Relaxed point defects in Li2SnV2O6 (Pnma)

Each is one defect in a periodic cell, named by the atoms that it adds and removes. Nearby atoms may have rearranged, and its site needn't be the most stable one. Unless it was free, the lattice is the bulk crystal's, which may come from another functional.

One V vacancy (Li16O48Sn8V15, net moment 3 μB), relaxed in r2SCAN+U:
87
Lattice="0 0 -10.1334 0 9.1104 5.0667 9.6632 0 -15.2002" pbc="T T T"
O 9.202 5.245 -21.361
O 9.477 2.348 -21.328
V 8.375 0.82 -20.493
V 8.475 3.805 -20.382
O 7.252 2.329 -19.787
Li 8.797 8.425 -18.092
Sn 6.222 2.299 -18.043
O 7.095 6.87 -17.179
O 7.103 0.729 -17.033
O 7.067 3.848 -17.011
O 9.554 2.211 -16.347
O 9.497 5.271 -16.337
O 9.428 8.422 -16.29
Li 5.603 0.913 -15.583
V 8.367 3.737 -15.563
Li 5.558 3.859 -15.568
V 8.343 0.782 -15.516
Sn 8.242 6.804 -15.522
O 7.313 2.291 -14.678
O 7.34 5.228 -14.52
O 7.386 8.385 -14.466
O 4.897 6.831 -13.771
O 5.02 0.764 -13.745
O 4.935 3.838 -13.691
Sn 6.258 2.291 -12.955
V 6.101 5.376 -12.979
Li 8.775 7.918 -12.978
V 6.097 8.319 -12.952
Li 8.726 4.569 -12.917
V 3.509 0.84 -12.391
V 3.513 3.793 -12.303
O 7.093 6.875 -12.105
O 7.123 0.717 -11.952
O 7.13 3.842 -11.986
O 4.592 8.42 -11.575
O 4.684 2.318 -11.547
O 4.634 5.248 -11.533
O 9.436 8.339 -11.23
O 2.249 0.665 -10.853
O 2.371 3.814 -10.822
Li 5.614 0.874 -10.522
Li 5.736 3.786 -10.497
Sn 8.183 6.806 -10.386
Sn 1.397 2.23 -9.829
Li 4.015 8.304 -9.758
Li 4.044 5.393 -9.716
O 7.297 5.192 -9.469
O 7.326 8.432 -9.435
O 0.223 0.663 -9.075
O 5.027 0.715 -8.71
O 5.014 3.876 -8.687
O 4.929 6.862 -8.75
O 2.536 8.464 -8.333
O 2.517 2.246 -8.18
O 2.455 5.313 -8.221
V 6.118 5.376 -7.852
V 6.101 8.337 -7.879
V 3.527 0.802 -7.354
V 3.503 3.745 -7.342
Sn 3.441 6.902 -7.33
Li 0.755 1.023 -7.232
O 4.7 2.282 -6.502
O 4.578 5.312 -6.525
O 4.609 8.448 -6.515
Li 1.327 5.276 -6.417
O 2.265 0.747 -5.827
O 2.409 3.873 -5.752
O 2.281 6.961 -5.65
Sn 1.466 2.372 -4.842
V 1.246 8.176 -4.783
Li 3.45 5.21 -4.749
Li 4.022 8.231 -4.689
O 0.256 0.785 -4.025
O 0.039 3.736 -3.924
O 0.057 7.081 -3.918
O 2.501 8.351 -3.274
O 2.455 2.376 -3.036
O 2.501 5.188 -3
Li 0.528 5.559 -3.01
Li 0.74 0.676 -2.176
Li 0.78 3.44 -2.213
Sn 3.418 6.834 -2.201
O 2.342 6.835 -0.485
V 1.254 8.348 0.241
V 1.254 5.35 0.306
O 0.204 3.791 0.98
O 0.12 6.833 1.069
